Relaxed structures: Pnma NiSi(111) on Fm-3m ThGe(100)

3 cells of NiSi(111) on 6 of ThGe(100), with [1-10] along [001]; the film is strained by +0.6% and −3.4% in the plane and +1.2% along its normal. The learned potential PET-MAD placed the film on the substrate, for up to three pairs of terminations. DFT then relaxed up to 6 Å on each side of the interface, with the rest of the substrate held and the rest of the film rigid, and the same atoms of each slab alone.

The interface (24 Ge, 60 Ni, 60 Si and 24 Th atoms), relaxed in r2SCAN+rVV10:
168
Lattice="4.2951 4.2951 0 -12.8853 12.8853 0 0 0 35.84" pbc="T T F"
Ge -4.288 4.295 6.714
Ge 0.007 4.295 6.714
Ge -8.583 8.59 6.714
Ge -4.288 8.59 6.714
Ge -12.878 12.885 6.714
Ge -8.583 12.885 6.714
Th -2.142 2.148 6.882
Th -6.438 6.444 6.882
Th -2.142 6.444 6.882
Th -10.733 10.739 6.882
Th -6.438 10.739 6.882
Th -10.733 15.034 6.882
Th 0.002 0.004 9.832
Ge -2.15 2.153 9.814
Ge 2.146 2.153 9.814
Th -4.293 4.299 9.832
Th 0.002 4.299 9.832
Ge -6.445 6.448 9.814
Ge -2.15 6.448 9.814
Th -8.588 8.595 9.832
Th -4.293 8.595 9.832
Ge -10.74 10.743 9.814
Ge -6.445 10.743 9.814
Th -8.588 12.89 9.832
Ge -0.026 4.252 12.75
Th -2.152 6.449 12.843
Th 2.109 6.399 12.813
Ge -8.597 8.606 12.849
Ge -4.299 8.595 12.819
Ge 0.004 8.584 12.823
Th -6.436 10.742 12.818
Th -2.154 10.733 12.782
Th -10.681 10.796 12.834
Ge -8.536 12.933 12.827
Th 2.15 2.148 12.861
Ge -12.872 12.891 12.915
Th -0.275 4.115 15.643
Ge -2.242 10.775 15.681
Th -4.284 4.367 15.811
Th -4.266 8.484 15.804
Th -8.015 13.176 15.751
Ge 1.931 6.253 15.895
Th -4.509 12.8 15.851
Ge 2.061 2.182 15.991
Th 4.207 4.288 16.012
Ge -10.394 11.197 15.993
Ge -2.08 6.431 16.225
Ge -6.562 10.489 16.413
Ni -9.968 13.354 17.413
Ni 0.212 6.388 17.527
Ni -6.644 8.105 17.458
Ni 1.369 3.951 17.723
Ni -8.667 11.092 17.692
Ni -1.734 9.9 17.776
Si -6.223 14.12 18.206
Si -0.503 2.444 18.251
Ni -6.29 11.825 18.438
Ni -3.577 6.067 18.506
Si -3.176 8.355 18.482
Si -4.047 11.539 18.732
Si -10.362 15.228 18.707
Ni 3.549 4.489 18.826
Si -1.436 5.751 18.796
Si -0.406 8.27 18.817
Ni -2.447 3.647 18.885
Si -7.396 9.708 18.86
Si -11.486 12.866 18.892
Ni -5.152 9.482 18.975
Ni -8.159 15.058 18.973
Si -8.354 12.818 19.089
Si 1.638 5.681 19.197
Si -5.46 7.217 19.208
Ni -0.134 4.22 19.804
Ni -10.109 11.38 19.908
Ni -2.943 10.02 20.028
Ni -4.875 13.279 20.12
Ni 0.792 1.803 20.189
Ni -2.041 7.498 20.256
Si -6.603 11.823 20.799
Si -3.797 6.062 20.855
Si 3.345 4.656 21.016
Ni 0.279 8.091 21.128
Ni -6.857 9.549 21.13
Ni -9.739 15.26 21.108
Si -1.801 3.49 21.179
Si -7.522 14.964 21.24
Si -0.812 5.944 21.343
Si -4.648 9.249 21.282
Si -10.833 13.153 21.347
Si -3.69 11.764 21.359
Ni -8.609 12.864 21.421
Ni 1.37 5.721 21.516
Ni -5.754 7.157 21.501
Si 1.146 3.438 21.695
Si -8.834 10.593 21.719
Si -1.674 9.164 21.756
Ni -3.436 7.692 22.445
Ni -6.306 13.437 22.413
Ni -0.571 2.008 22.458
Ni -2.497 5.23 22.69
Ni -5.37 10.99 22.695
Ni -8.215 16.696 22.723
Si 0.044 8.114 23.423
Si -7.114 9.546 23.423
Si -9.977 15.273 23.423
Ni -0.182 5.838 23.646
Ni -3.046 11.565 23.646
Ni -10.204 12.996 23.646
Si 2.021 5.575 23.798
Si -5.138 7.006 23.798
Si -8.001 12.733 23.798
Si -1.266 3.71 23.86
Si -4.129 9.437 23.86
Si -6.993 15.163 23.86
Ni 0.935 3.443 24.012
Ni -1.928 9.17 24.012
Ni -9.087 10.602 24.012
Si 0.71 1.167 24.234
Si -2.154 6.894 24.234
Si -5.017 12.62 24.234
Ni 3.257 4.037 24.95
Ni -3.902 5.469 24.95
Ni -6.765 11.196 24.95
Ni -2.963 3 25.206
Ni -5.826 8.726 25.206
Ni -8.69 14.453 25.206
Si -0.393 5.832 25.939
Si -3.256 11.559 25.939
Si -10.415 12.99 25.939
Ni -0.615 3.567 26.11
Ni -3.478 9.294 26.11
Ni -10.637 10.726 26.11
Si 1.599 3.275 26.315
Si -1.264 9.001 26.315
Si -8.423 10.433 26.315
Si 2.538 5.78 26.423
Si -4.62 7.212 26.423
Si -7.484 12.938 26.423
Ni 0.475 1.176 26.512
Ni -2.389 6.902 26.512
Ni -5.252 12.629 26.512
Si -2.593 4.618 26.748
Si -5.456 10.345 26.748
Si -8.32 16.071 26.748
Ni -0.06 7.442 27.466
Ni -7.218 8.873 27.466
Ni -10.082 14.6 27.466
Ni 0.853 4.97 27.775
Ni -6.306 6.402 27.775
Ni -9.169 12.128 27.775
Si -0.764 3.482 28.471
Si -3.628 9.209 28.471
Si -6.491 14.935 28.471
Ni -1.146 1.203 28.653
Ni -4.01 6.93 28.653
Ni -6.873 12.657 28.653
Si 1.067 1.112 28.888
Si 2.078 3.401 28.947
Si -1.796 6.839 28.888
Si -0.786 9.128 28.947
Si -7.944 10.56 28.947
Si -4.66 12.565 28.888
Ni -2.763 4.7 28.965
Ni -5.627 10.427 28.965
Ni -8.49 16.154 28.965
Si 1.364 6.757 29.193
Si -5.794 8.189 29.193
Si -8.658 13.916 29.193

The strained slab of Pnma NiSi(111) alone (60 Ni and 60 Si atoms), relaxed in r2SCAN+rVV10:
120
Lattice="4.2951 4.2951 0 -12.8853 12.8853 0 0 0 25.6" pbc="T T F"
Ni 0.5 6.356 7.025
Ni -6.655 7.79 7.025
Ni -9.521 13.512 7.024
Ni 1.154 3.936 7.347
Ni -1.708 9.664 7.343
Ni -8.865 11.093 7.347
Si -0.518 2.501 7.716
Si -3.377 8.227 7.715
Si -6.244 13.956 7.716
Ni 3.634 4.508 8.133
Si -1.297 5.68 8.055
Ni -3.522 5.94 8.133
Si -0.276 8.157 8.067
Si -7.43 9.59 8.067
Si -4.159 11.407 8.052
Ni -6.385 11.67 8.133
Si -11.32 12.84 8.055
Si -10.297 15.313 8.065
Ni -2.36 3.661 8.445
Ni -5.22 9.388 8.442
Ni -8.086 15.115 8.444
Si 1.74 5.654 8.674
Si -5.414 7.086 8.672
Si -8.281 12.813 8.674
Ni -0.097 4.201 9.4
Ni -2.958 9.928 9.399
Ni -10.118 11.361 9.399
Ni 0.89 1.771 9.531
Ni -1.973 7.497 9.534
Ni -4.835 13.226 9.53
Si 3.431 4.63 10.346
Si -3.728 6.06 10.345
Si -6.59 11.79 10.345
Ni 0.299 8.081 10.533
Ni -6.858 9.515 10.532
Ni -9.723 15.24 10.533
Si -1.784 3.479 10.688
Si -0.8 5.963 10.731
Si -4.646 9.207 10.687
Si -3.662 11.692 10.73
Si -10.822 13.123 10.73
Si -7.51 14.934 10.688
Ni 1.415 5.681 10.933
Ni -5.742 7.114 10.93
Ni -8.607 12.841 10.932
Si 1.202 3.385 11.134
Si -1.661 9.113 11.135
Si -8.82 10.545 11.134
Ni -0.544 1.962 11.871
Ni -3.407 7.689 11.87
Ni -6.271 13.416 11.871
Ni -2.466 5.227 12.131
Ni -5.329 10.955 12.13
Ni -8.192 16.681 12.131
Si 0.073 8.098 12.846
Si -7.085 9.53 12.846
Si -9.949 15.256 12.846
Ni -0.154 5.821 13.069
Ni -3.017 11.548 13.069
Ni -10.175 12.979 13.069
Si 2.049 5.558 13.22
Si -5.109 6.99 13.22
Si -7.973 12.716 13.22
Si -1.237 3.693 13.283
Si -4.1 9.42 13.283
Si -6.964 15.147 13.283
Ni 0.964 3.427 13.435
Ni -1.899 9.153 13.435
Ni -9.058 10.585 13.435
Si 0.739 1.15 13.657
Si -2.125 6.877 13.657
Si -4.988 12.604 13.657
Ni 3.286 4.021 14.373
Ni -3.873 5.452 14.373
Ni -6.736 11.179 14.373
Ni -2.934 2.983 14.629
Ni -5.798 8.71 14.629
Ni -8.661 14.437 14.629
Si -0.364 5.815 15.362
Si -3.227 11.542 15.362
Si -10.386 12.973 15.362
Ni -0.586 3.551 15.533
Ni -3.449 9.277 15.533
Ni -10.608 10.709 15.533
Si 1.628 3.258 15.737
Si -1.235 8.985 15.737
Si -8.394 10.416 15.737
Si 2.567 5.763 15.846
Si -4.592 7.195 15.846
Si -7.455 12.922 15.846
Ni 0.503 1.159 15.934
Ni -2.36 6.886 15.934
Ni -5.223 12.613 15.934
Si -2.564 4.601 16.171
Si -5.428 10.328 16.171
Si -8.291 16.055 16.171
Ni -0.031 7.425 16.889
Ni -7.19 8.857 16.889
Ni -10.053 14.584 16.889
Ni 0.882 4.953 17.198
Ni -6.277 6.385 17.198
Ni -9.14 12.112 17.198
Si -0.736 3.465 17.894
Si -3.599 9.192 17.894
Si -6.463 14.919 17.894
Ni -1.117 1.186 18.076
Ni -3.981 6.913 18.076
Ni -6.844 12.64 18.076
Si 1.096 1.095 18.311
Si -1.767 6.822 18.311
Si -4.631 12.549 18.311
Si 2.107 3.384 18.37
Ni -2.735 4.683 18.387
Si -0.757 9.111 18.37
Ni -5.598 10.41 18.387
Si -7.915 10.543 18.37
Ni -8.461 16.137 18.387
Si 1.393 6.741 18.616
Si -5.765 8.172 18.616
Si -8.629 13.899 18.616

The interface (24 Ge, 60 Ni, 60 Si and 24 Th atoms), relaxed in r2SCAN+rVV10:
168
Lattice="4.2951 4.2951 0 -12.8853 12.8853 0 0 0 35.84" pbc="T T F"
Ge -4.288 4.295 6.644
Ge 0.007 4.295 6.644
Ge -8.583 8.59 6.644
Ge -4.288 8.59 6.644
Ge -12.878 12.885 6.644
Ge -8.583 12.885 6.644
Th -2.142 2.148 6.813
Th -6.438 6.444 6.813
Th -2.142 6.444 6.813
Th -10.733 10.739 6.813
Th -6.438 10.739 6.813
Th -10.733 15.034 6.813
Ge -2.15 2.153 9.745
Ge 2.146 2.153 9.745
Ge -6.445 6.448 9.745
Ge -2.15 6.448 9.745
Ge -10.74 10.743 9.745
Ge -6.445 10.743 9.745
Th 0.002 0.004 9.763
Th -4.293 4.299 9.763
Th 0.002 4.299 9.763
Th -8.588 8.595 9.763
Th -4.293 8.595 9.763
Th -8.588 12.89 9.763
Ge -4.275 4.312 12.707
Th 2.127 6.422 12.722
Ge -8.594 12.891 12.737
Ge -8.594 17.146 12.716
Th 2.122 2.127 12.79
Ge -0.035 4.287 12.773
Th -6.376 6.483 12.78
Th -2.133 6.467 12.785
Ge -8.549 8.623 12.76
Ge -4.238 8.648 12.82
Th -10.732 10.731 12.771
Th -6.407 10.758 12.757
Ge 2.077 6.311 15.613
Th -4.179 4.284 15.666
Th -8.453 8.553 15.746
Ge -6.44 10.866 15.715
Th -8.729 12.868 15.721
Th -8.563 16.98 15.674
Ge 2.015 2.098 15.81
Th -0.097 4.189 15.858
Ge -2.164 6.523 15.86
Ge -6.124 6.59 15.87
Th -4.123 8.879 15.93
Ge -6.403 14.905 16.215
Ni -6.563 12.547 17.431
Ni -1.225 1.285 17.588
Ni -3.901 6.586 17.594
Si 1.025 6.888 17.998
Si -1.433 9.611 18.007
Si -8.369 10.954 17.98
Ni -1.369 7.31 18.133
Ni 1.251 1.705 18.174
Si 1.694 3.961 18.201
Si -2.36 5.071 18.2
Si -6.384 8.54 18.229
Si -5.393 10.869 18.335
Si -9.368 14.484 18.261
Ni -10.444 12.136 18.402
Ni -8.604 8.728 18.514
Ni -3.231 10.718 18.639
Si -8.409 16.86 18.627
Ni -0.258 5.071 18.781
Si -3.441 8.387 18.901
Si -6.301 14.197 18.88
Si -0.648 2.882 18.95
Ni -8.143 12.834 19.395
Ni -4.147 4.615 19.59
Ni -5.252 7.046 19.595
Ni 1.928 5.664 19.768
Ni -7.109 10.314 19.827
Ni 2.832 3.089 19.966
Si 1.081 1.676 20.535
Si -1.621 7.445 20.456
Si -4.613 13.177 20.679
Ni -1.947 5.153 20.783
Ni -4.829 10.889 20.794
Si -9.754 12.019 20.79
Ni -11.982 12.283 20.808
Si -2.621 10.594 20.93
Si -3.119 3.127 21.012
Si 0.261 4.883 21.034
Si -5.928 8.767 20.994
Si -8.787 14.426 20.983
Ni -0.863 2.773 21.211
Ni -3.698 8.458 21.157
Ni -6.593 14.244 21.197
Si -3.93 6.165 21.323
Si -6.838 11.967 21.329
Si 3.223 4.773 21.434
Ni 1.468 3.303 22.134
Ni -1.387 9.054 22.089
Ni -8.536 10.538 22.118
Ni -10.469 13.743 22.348
Ni -0.477 6.62 22.382
Ni -7.604 8.034 22.393
Si -2.206 5.177 23.095
Si -5.07 10.904 23.095
Si -12.228 12.336 23.095
Ni -2.433 2.901 23.318
Ni -5.296 8.627 23.318
Ni -8.16 14.354 23.318
Si -0.23 2.638 23.47
Si 0.779 5.068 23.532
Si -6.38 6.499 23.532
Si -3.094 8.364 23.47
Si -9.243 12.226 23.532
Si -5.957 14.091 23.47
Ni 2.98 4.801 23.684
Ni -4.179 6.233 23.684
Ni -7.042 11.96 23.684
Si -0.109 8.251 23.906
Si -7.268 9.683 23.906
Si -10.131 15.41 23.906
Ni 1.016 1.098 24.604
Ni -1.848 6.825 24.604
Ni -4.711 12.552 24.604
Ni -0.915 4.364 24.877
Ni -3.778 10.091 24.877
Ni -10.937 11.523 24.877
Si -2.653 2.921 25.606
Si -5.517 8.648 25.606
Si -8.38 14.374 25.606
Ni 1.418 4.935 25.81
Ni -5.74 6.366 25.81
Ni -8.604 12.093 25.81
Si 0.321 2.842 26.04
Si 3.638 4.652 25.979
Si -3.521 6.084 25.979
Si -2.542 8.569 26.04
Si -9.701 10 26.04
Si -6.384 11.81 25.979
Ni 2.535 2.545 26.209
Ni -0.329 8.272 26.209
Ni -7.487 9.704 26.209
Si -0.565 5.99 26.404
Si -3.429 11.717 26.404
Si -10.587 13.149 26.404
Ni -2.305 4.559 27.141
Ni -5.169 10.285 27.141
Ni -8.032 16.012 27.141
Ni -1.342 2.103 27.348
Ni -4.205 7.83 27.348
Ni -7.069 13.557 27.348
Si 1.241 4.968 28.172
Si -5.918 6.399 28.172
Si -8.781 12.126 28.172
Ni 0.891 2.704 28.297
Ni -1.972 8.43 28.297
Ni -9.131 9.862 28.297
Si -0.135 0.597 28.589
Ni -0.727 6.196 28.612
Si -2.999 6.324 28.589
Ni -3.59 11.923 28.612
Si -5.862 12.05 28.589
Ni -10.749 13.354 28.612
Si -4.104 4.17 28.692
Si -6.967 9.897 28.692
Si -9.83 15.624 28.692
Si -0.914 3.917 28.94
Si -3.777 9.644 28.94
Si -10.936 11.076 28.94
Ni 1.606 6.912 29.273
Ni -5.553 8.344 29.273
Ni -8.416 14.07 29.273

The strained slab of Pnma NiSi(111) alone (60 Ni and 60 Si atoms), relaxed in r2SCAN+rVV10:
120
Lattice="4.2951 4.2951 0 -12.8853 12.8853 0 0 0 25.6" pbc="T T F"
Ni 3.294 5.024 6.991
Ni -3.864 6.454 6.991
Ni -6.728 12.182 6.99
Si 1.519 3.721 7.297
Si -1.346 9.448 7.297
Si -8.504 10.879 7.297
Si -2.419 4.948 7.623
Si -5.284 10.675 7.623
Si -8.146 16.402 7.623
Ni 1.354 1.444 7.706
Si 0.751 7.057 7.691
Ni -1.509 7.17 7.706
Si -6.408 8.489 7.691
Ni -4.373 12.897 7.706
Si -9.27 14.216 7.691
Ni -0.257 4.948 7.993
Ni -3.121 10.675 7.993
Ni -10.279 12.107 7.993
Si -0.605 2.681 8.081
Si -3.469 8.407 8.081
Si -6.332 14.134 8.081
Ni 1.97 5.564 8.93
Ni -5.189 6.995 8.93
Ni -8.053 12.722 8.93
Ni 2.929 3.11 9.128
Ni -4.229 4.542 9.127
Ni -7.093 10.269 9.128
Si 1.171 1.692 9.894
Si -1.692 7.419 9.894
Si -4.556 13.145 9.894
Ni -1.924 5.141 10.087
Ni -4.787 10.867 10.087
Ni -11.946 12.299 10.087
Si 0.291 4.836 10.24
Si -2.572 10.562 10.24
Si -9.731 11.994 10.24
Si 1.269 7.314 10.306
Si -5.889 8.746 10.306
Si -8.753 14.472 10.306
Ni -0.809 2.747 10.457
Ni -3.673 8.474 10.457
Ni -6.536 14.201 10.457
Si 3.266 4.752 10.687
Si -3.893 6.184 10.687
Si -6.756 11.911 10.687
Ni 1.514 3.313 11.429
Ni -1.349 9.04 11.429
Ni -8.508 10.471 11.429
Ni -0.408 6.583 11.685
Ni -7.567 8.015 11.685
Ni -10.43 13.742 11.685
Si -2.167 5.16 12.4
Si -5.031 10.887 12.4
Si -12.189 12.318 12.4
Ni -2.394 2.883 12.623
Ni -5.258 8.61 12.623
Ni -8.121 14.337 12.623
Si -0.191 2.62 12.775
Si 0.818 5.05 12.837
Si -6.341 6.482 12.837
Si -3.055 8.347 12.775
Si -9.204 12.209 12.837
Si -5.918 14.074 12.775
Ni 3.018 4.784 12.989
Ni -4.14 6.216 12.989
Ni -7.003 11.942 12.989
Si -0.07 8.234 13.211
Si -7.229 9.666 13.211
Si -10.092 15.393 13.211
Ni 1.054 1.08 13.909
Ni -1.809 6.807 13.909
Ni -4.672 12.534 13.909
Ni -0.876 4.347 14.181
Ni -3.739 10.074 14.181
Ni -10.898 11.505 14.181
Si -2.615 2.903 14.911
Si -5.478 8.63 14.911
Si -8.341 14.357 14.911
Ni 1.457 4.917 15.115
Ni -5.702 6.349 15.115
Ni -8.565 12.076 15.115
Si 0.36 2.824 15.344
Si 3.677 4.635 15.284
Si -3.482 6.066 15.284
Si -2.503 8.551 15.344
Si -9.662 9.983 15.344
Si -6.345 11.793 15.284
Ni -0.29 8.255 15.513
Ni -7.449 9.687 15.513
Ni -10.312 15.413 15.513
Si -0.526 5.973 15.709
Si -3.39 11.7 15.709
Si -10.548 13.131 15.709
Ni -2.267 4.541 16.446
Ni -5.13 10.268 16.446
Ni -7.993 15.995 16.446
Ni -1.303 2.086 16.653
Ni -4.167 7.813 16.653
Ni -7.03 13.539 16.653
Si 1.28 4.95 17.477
Si -5.879 6.382 17.477
Si -8.742 12.109 17.477
Ni 0.93 2.686 17.602
Ni -1.933 8.413 17.602
Ni -9.092 9.845 17.602
Si -0.096 0.579 17.894
Ni -0.688 6.179 17.917
Si -2.96 6.306 17.894
Ni -3.552 11.905 17.917
Si -5.823 12.033 17.894
Ni -10.71 13.337 17.917
Si -4.065 4.153 17.996
Si -6.928 9.88 17.996
Si -9.791 15.606 17.996
Si -0.875 3.9 18.245
Si -3.738 9.627 18.245
Si -10.897 11.058 18.245
Ni 1.645 6.894 18.578
Ni -5.514 8.326 18.578
Ni -8.377 14.053 18.578

The interface (24 Ge, 60 Ni, 60 Si and 24 Th atoms), relaxed in r2SCAN+rVV10:
168
Lattice="4.2951 4.2951 0 -12.8853 12.8853 0 0 0 35.84" pbc="T T F"
Ge -4.288 4.295 6.518
Ge 0.007 4.295 6.518
Ge -8.583 8.59 6.518
Ge -4.288 8.59 6.518
Ge -12.878 12.885 6.518
Ge -8.583 12.885 6.518
Th -2.142 2.148 6.686
Th -6.438 6.444 6.686
Th -2.142 6.444 6.686
Th -10.733 10.739 6.686
Th -6.438 10.739 6.686
Th -10.733 15.034 6.686
Th 0.002 0.004 9.636
Ge -2.15 2.153 9.618
Ge 2.146 2.153 9.618
Th -4.293 4.299 9.636
Th 0.002 4.299 9.636
Ge -6.445 6.448 9.618
Ge -2.15 6.448 9.618
Th -8.588 8.595 9.636
Th -4.293 8.595 9.636
Ge -10.74 10.743 9.618
Ge -6.445 10.743 9.618
Th -8.588 12.89 9.636
Ge -4.276 4.298 12.614
Th -2.132 6.429 12.645
Th 2.164 6.412 12.637
Ge -8.567 8.582 12.595
Ge -4.252 8.618 12.636
Ge -12.867 12.875 12.599
Ge -8.599 12.873 12.605
Th -6.451 15.016 12.629
Ge 0.013 4.281 12.684
Th -6.399 6.469 12.671
Th -6.422 10.739 12.652
Th -10.727 15.024 12.66
Ge -2.086 2.114 15.592
Ge -2.2 6.417 15.637
Th -0.027 8.483 15.567
Th -8.544 8.626 15.56
Th -8.674 12.735 15.596
Th -12.801 12.848 15.591
Th -4.197 8.672 15.675
Ge -6.408 10.755 15.66
Ge -6.546 14.907 15.702
Ge -10.738 15.029 15.712
Th 0.018 4.316 15.834
Ge -6.36 6.554 15.84
Si -6.494 12.621 17.641
Si 2.822 5.449 17.735
Si -4.207 6.545 17.712
Ni 2.666 3.149 17.851
Ni -7.452 10.415 17.926
Si -8.107 15.133 17.932
Si -2.179 4.252 17.991
Si -1.265 6.683 17.996
Si -9.669 10.892 17.97
Si -10.787 13.776 18.029
Ni -6.244 7.765 18.114
Si -5.215 10.067 18.063
Ni -0.118 8.665 18.24
Si -2.173 9.665 18.183
Ni 0.945 6.45 18.328
Si -4.146 12.669 18.422
Ni -8.724 12.875 18.506
Si 0.742 4.176 18.663
Ni 0.136 0.187 19.119
Ni -3.927 8.445 19.057
Ni -0.993 2.751 19.261
Ni -6.746 14.101 19.396
Ni -2.884 5.98 19.513
Ni -5.854 11.641 19.628
Si 2.548 3.067 20.137
Si -7.593 10.197 20.227
Si -0.419 8.816 20.379
Ni -10.623 13.616 20.439
Ni -0.606 6.531 20.474
Si -5.547 7.656 20.471
Ni -7.768 7.889 20.52
Si 1.614 6.232 20.586
Si -7.486 15.895 20.627
Si -1.719 4.432 20.703
Si -4.584 10.069 20.659
Si -8.41 13.389 20.732
Ni -2.377 9.886 20.813
Ni -9.511 11.32 20.78
Si 0.266 1.751 20.944
Ni 0.509 4.078 20.884
Si -2.632 7.634 21.008
Si -5.438 13.338 21.114
Ni 2.825 4.681 21.767
Ni -4.321 6.179 21.783
Ni -7.202 11.814 21.821
Ni -6.256 9.371 22.031
Ni -9.145 15.137 22.028
Ni -3.392 3.662 22.071
Si -0.864 6.54 22.739
Si -10.887 13.695 22.738
Si -3.725 12.26 22.776
Ni -1.086 4.258 22.991
Ni -3.949 9.985 22.991
Ni -11.107 11.417 22.991
Si 1.117 3.995 23.142
Si -1.746 9.722 23.142
Si -8.905 11.154 23.142
Si 2.126 6.425 23.204
Si -5.032 7.857 23.204
Si -7.896 13.584 23.204
Ni 0.032 1.864 23.356
Ni -2.831 7.591 23.356
Ni -5.695 13.317 23.356
Si -3.057 5.314 23.578
Si -5.92 11.041 23.578
Si -8.784 16.768 23.578
Ni 2.36 2.454 24.28
Ni -0.503 8.181 24.28
Ni -7.662 9.613 24.28
Ni 0.431 5.715 24.555
Ni -6.728 7.147 24.555
Ni -9.591 12.874 24.555
Si -1.307 4.283 25.277
Si -4.171 10.01 25.277
Si -11.329 11.442 25.277
Ni -1.529 1.999 25.477
Ni -4.392 7.725 25.477
Ni -7.256 13.452 25.477
Si 0.697 1.706 25.668
Si 1.677 4.199 25.721
Si -5.482 5.631 25.721
Si -2.167 7.432 25.668
Si -8.345 11.357 25.721
Si -5.03 13.159 25.668
Ni 3.888 3.9 25.875
Ni -3.27 5.331 25.875
Ni -6.134 11.058 25.875
Si 0.754 7.353 26.074
Si -6.405 8.785 26.074
Si -9.268 14.512 26.074
Ni -0.977 5.901 26.855
Ni -3.84 11.628 26.855
Ni -10.999 13.059 26.855
Ni 0.003 3.458 26.999
Ni -2.861 9.185 26.999
Ni -10.019 10.617 26.999
Si -1.821 1.995 27.742
Si -4.684 7.721 27.742
Si -7.547 13.448 27.742
Ni 2.259 3.996 27.971
Ni -4.899 5.427 27.971
Ni -7.763 11.154 27.971
Si 1.2 1.962 28.316
Si -2.683 5.226 28.295
Ni 0.573 7.43 28.306
Si -1.664 7.689 28.316
Ni -6.586 8.862 28.306
Si -8.822 9.121 28.316
Si -5.547 10.953 28.295
Ni -9.449 14.588 28.306
Si -8.41 16.68 28.295
Si 0.398 5.144 28.665
Si -2.465 10.871 28.665
Si -9.624 12.303 28.665
Ni -1.275 3.725 29.071
Ni -4.138 9.452 29.071
Ni -7.001 15.179 29.071
Ni -0.574 1.286 29.392
Ni -3.437 7.013 29.392
Ni -6.3 12.739 29.392

The strained slab of Pnma NiSi(111) alone (60 Ni and 60 Si atoms), relaxed in r2SCAN+rVV10:
120
Lattice="4.2951 4.2951 0 -12.8853 12.8853 0 0 0 25.6" pbc="T T F"
Si 2.843 5.159 6.954
Si -4.316 6.591 6.954
Si -7.179 12.318 6.954
Si -2.145 4.232 7.243
Si -5.008 9.959 7.244
Si -7.872 15.686 7.243
Ni 2.726 2.916 7.251
Si -1.128 6.56 7.315
Ni -0.138 8.643 7.251
Ni -7.295 10.075 7.251
Si -3.991 12.287 7.315
Si -11.15 13.719 7.315
Ni 1.074 6.414 7.546
Ni -6.084 7.846 7.546
Ni -8.948 13.573 7.547
Si 0.715 4.106 7.678
Si -2.149 9.833 7.678
Si -9.307 11.264 7.678
Ni -0.932 2.667 8.41
Ni -3.795 8.393 8.41
Ni -6.659 14.12 8.41
Ni -0.008 0.212 8.702
Ni -2.872 5.939 8.702
Ni -5.735 11.666 8.702
Si 2.503 3.053 9.444
Si -0.36 8.779 9.444
Si -7.519 10.211 9.444
Ni -0.559 6.491 9.682
Ni -7.717 7.923 9.682
Ni -10.581 13.65 9.682
Si 1.666 6.188 9.764
Si -5.492 7.62 9.764
Si -8.356 13.347 9.764
Si -1.687 4.378 9.864
Si -4.55 10.105 9.864
Si -7.414 15.832 9.864
Ni 0.527 4.102 10.057
Ni -2.336 9.829 10.057
Ni -9.495 11.261 10.057
Si 0.309 1.827 10.245
Si -2.555 7.553 10.245
Si -5.418 13.28 10.245
Ni 2.867 4.668 10.992
Ni -4.292 6.1 10.992
Ni -7.155 11.826 10.992
Ni -3.351 3.637 11.241
Ni -6.214 9.364 11.241
Ni -9.077 15.091 11.241
Si -0.815 6.513 11.95
Si -3.679 12.24 11.95
Si -10.837 13.672 11.95
Ni -1.046 4.232 12.195
Ni -3.91 9.959 12.195
Ni -11.068 11.39 12.195
Si 1.157 3.969 12.346
Si -1.707 9.696 12.346
Si -8.865 11.127 12.346
Si 2.165 6.399 12.408
Si -4.993 7.83 12.408
Si -7.857 13.557 12.408
Ni 0.071 1.837 12.56
Ni -2.792 7.564 12.56
Ni -5.656 13.291 12.56
Si -3.018 5.287 12.783
Si -5.881 11.014 12.783
Si -8.745 16.741 12.783
Ni 2.399 2.428 13.484
Ni -0.464 8.155 13.484
Ni -7.623 9.586 13.484
Ni 0.47 5.689 13.759
Ni -6.689 7.12 13.759
Ni -9.552 12.847 13.759
Si -1.268 4.257 14.482
Si -4.132 9.984 14.482
Si -11.29 11.415 14.482
Ni -1.49 1.972 14.682
Ni -4.353 7.699 14.682
Ni -7.217 13.426 14.682
Si 0.736 1.679 14.872
Si 1.716 4.173 14.926
Si -5.443 5.604 14.926
Si -2.128 7.406 14.872
Si -8.306 11.331 14.926
Si -4.991 13.133 14.872
Ni -3.231 5.305 15.079
Ni -6.095 11.032 15.079
Ni -8.958 16.759 15.079
Si 0.793 7.327 15.279
Si -6.365 8.758 15.279
Si -9.229 14.485 15.279
Ni -0.938 5.875 16.059
Ni -3.801 11.601 16.059
Ni -10.96 13.033 16.059
Ni 0.042 3.432 16.203
Ni -2.822 9.159 16.203
Ni -9.98 10.59 16.203
Si -1.782 1.968 16.946
Si -4.645 7.695 16.946
Si -7.508 13.422 16.946
Ni 2.298 3.969 17.175
Ni -4.86 5.401 17.175
Ni -7.724 11.128 17.175
Si 1.239 1.936 17.52
Si -2.644 5.2 17.5
Ni 0.612 7.404 17.511
Si -1.625 7.662 17.52
Ni -6.547 8.835 17.511
Si -8.783 9.094 17.52
Si -5.508 10.927 17.5
Ni -9.41 14.562 17.511
Si -8.371 16.653 17.5
Si 0.437 5.118 17.87
Si -2.426 10.845 17.87
Si -9.585 12.276 17.87
Ni -1.236 3.699 18.275
Ni -4.099 9.426 18.275
Ni -6.962 15.152 18.275
Ni -0.535 1.26 18.596
Ni -3.398 6.986 18.596
Ni -6.261 12.713 18.596
